Relaxed surfaces of Pd3Te4 (R-3m)

Miller indices refer to the conventional cell with roughly a = 4.0 Å, c = 34.6 Å. A slab's termination, or an adsorbate's site, needn't be the most stable one. Unless it was free, the lattice is the bulk crystal's, which may come from another functional.

A (0001) slab (Pd3Te4), relaxed in RPBE with the first 4 atoms held:
7
Lattice="4.0251 0 0 -2.0125 3.4858 0 0 0 23.4195" pbc="T T F"
Te 0 0 5.839
Pd 0 2.324 7.25
Te 2.013 1.162 8.677
Te 0 0 11.142
Pd 0 2.324 12.445
Pd 2.013 1.162 13.893
Te 0 0 15.125

A (0001) slab (Pd3Te4), relaxed in RPBE with the first 4 atoms held:
7
Lattice="4.0251 0 0 -2.0125 3.4858 0 0 0 23.4195" pbc="T T F"
Te 0 0 5.833
Pd 2.013 1.162 7.074
Pd 0 2.324 8.537
Te 0 0 9.778
Te 2.013 1.162 12.44
Pd 0 2.324 13.852
Te 0 0 15.268

A (0001) slab with CO added as an adsorbate (COPd9Te12), relaxed in RPBE with the first 12 atoms held:
23
Lattice="0 6.9717 0 -6.0376 3.4858 0 0 0 23.4195" pbc="T T F"
Te 0 0 5.839
Te -2.013 3.486 5.839
Te -4.025 6.972 5.839
Pd -4.025 2.324 7.25
Pd 0 2.324 7.25
Pd -2.013 5.81 7.25
Te -2.013 1.162 8.677
Te -4.025 4.648 8.677
Te 0 4.648 8.677
Te 0 0 11.142
Te -2.013 3.486 11.142
Te -4.025 6.972 11.142
Pd -4.026 2.324 12.44
Pd 0 2.324 12.441
Pd -2.012 5.81 12.44
Pd -2.014 1.162 13.907
Pd -4.024 4.648 13.907
Pd 0 4.648 13.907
Te 0 0.001 15.144
Te -2.012 3.486 15.146
Te -4.025 6.972 15.146
C -0.044 6.97 19.726
O -5.812 4.497 20.173

A (0001) slab with CO added as an adsorbate (COPd9Te12), relaxed in RPBE with the first 12 atoms held:
23
Lattice="0 6.9717 0 -6.0376 3.4858 0 0 0 23.4195" pbc="T T F"
Te 0 0 5.833
Te -2.013 3.486 5.833
Te -4.025 6.972 5.833
Pd -2.013 1.162 7.074
Pd -4.025 4.648 7.074
Pd 0 4.648 7.074
Pd -4.025 2.324 8.537
Pd 0 2.324 8.537
Pd -2.013 5.81 8.537
Te 0 0 9.778
Te -2.013 3.486 9.778
Te -4.025 6.972 9.778
Te -2.012 1.161 12.512
Te -4.025 4.647 12.512
Te 0 4.647 12.512
Pd 0 2.323 13.917
Pd -2.012 5.809 13.917
Pd -4.025 9.295 13.917
Te -2.013 3.485 15.334
Te -4.025 6.971 15.334
Te 0 6.971 15.334
C 0 3.326 19.899
O 0 4.464 19.962

A (0001) slab with CO added as an adsorbate (COPd9Te12), relaxed in RPBE with the first 12 atoms held:
23
Lattice="0 6.9717 0 -6.0376 3.4858 0 0 0 23.4195" pbc="T T F"
Te 0 0 5.839
Te -2.013 3.486 5.839
Te -4.025 6.972 5.839
Pd -4.025 2.324 7.25
Pd 0 2.324 7.25
Pd -2.013 5.81 7.25
Te -2.013 1.162 8.677
Te -4.025 4.648 8.677
Te 0 4.648 8.677
Te 0 0 11.142
Te -2.013 3.486 11.142
Te -4.025 6.972 11.142
Pd -6.007 5.792 12.473
Pd -2.02 5.84 12.471
Pd -4.056 9.286 12.471
Pd -2.018 1.375 14.011
Pd -0.187 4.546 14.011
Te -2.943 4.023 14.294
Pd -5.23 5.343 15.492
Te -0.773 6.653 15.522
Te -4.135 7.799 15.521
C -5.001 5.208 17.422
O -4.824 5.103 18.556

A (0001) slab with CO2H added as an adsorbate (CHO2Pd9Te12), relaxed in RPBE with the first 12 atoms held:
25
Lattice="0 6.9717 0 -6.0376 3.4858 0 0 0 23.4195" pbc="T T F"
Te 0 0 5.839
Te -2.013 3.486 5.839
Te -4.025 6.972 5.839
Pd -4.025 2.324 7.25
Pd 0 2.324 7.25
Pd -2.013 5.81 7.25
Te -2.013 1.162 8.677
Te -4.025 4.648 8.677
Te 0 4.648 8.677
Te 0 0 11.142
Te -2.013 3.486 11.142
Te -4.025 6.972 11.142
Pd -4.034 2.332 12.439
Pd -6.035 5.797 12.439
Pd -2.009 5.812 12.43
Pd -0.007 4.572 13.921
Pd -3.95 4.692 13.95
Pd -2.083 8.165 13.924
Te -6.033 3.489 14.962
Te -2.001 3.471 15.224
Te -4.035 6.989 15.227
H -4.445 4.341 17.288
C -0.09 6.903 17.291
O -1.021 6.382 17.837
O -5.088 3.982 17.934

A (0001) slab with CO2H added as an adsorbate (CHO2Pd9Te12), relaxed in RPBE with the first 12 atoms held:
25
Lattice="0 6.9717 0 -6.0376 3.4858 0 0 0 23.4195" pbc="T T F"
Te 0 0 5.833
Te -2.013 3.486 5.833
Te -4.025 6.972 5.833
Pd -2.013 1.162 7.074
Pd -4.025 4.648 7.074
Pd 0 4.648 7.074
Pd -4.025 2.324 8.537
Pd 0 2.324 8.537
Pd -2.013 5.81 8.537
Te 0 0 9.778
Te -2.013 3.486 9.778
Te -4.025 6.972 9.778
Te -2.034 1.25 12.542
Te -4.07 4.723 12.548
Te -0.029 4.794 12.459
Pd -0.034 2.46 13.926
Pd -2.053 5.87 13.943
Pd -4.047 2.378 13.966
Te -2.041 3.556 15.339
Te -4.045 7.032 15.354
Te -0.042 6.983 15.398
C -0.076 6.33 17.641
H -1.959 6.721 17.614
O -5.107 9.464 18.19
O -1.273 6.435 18.252
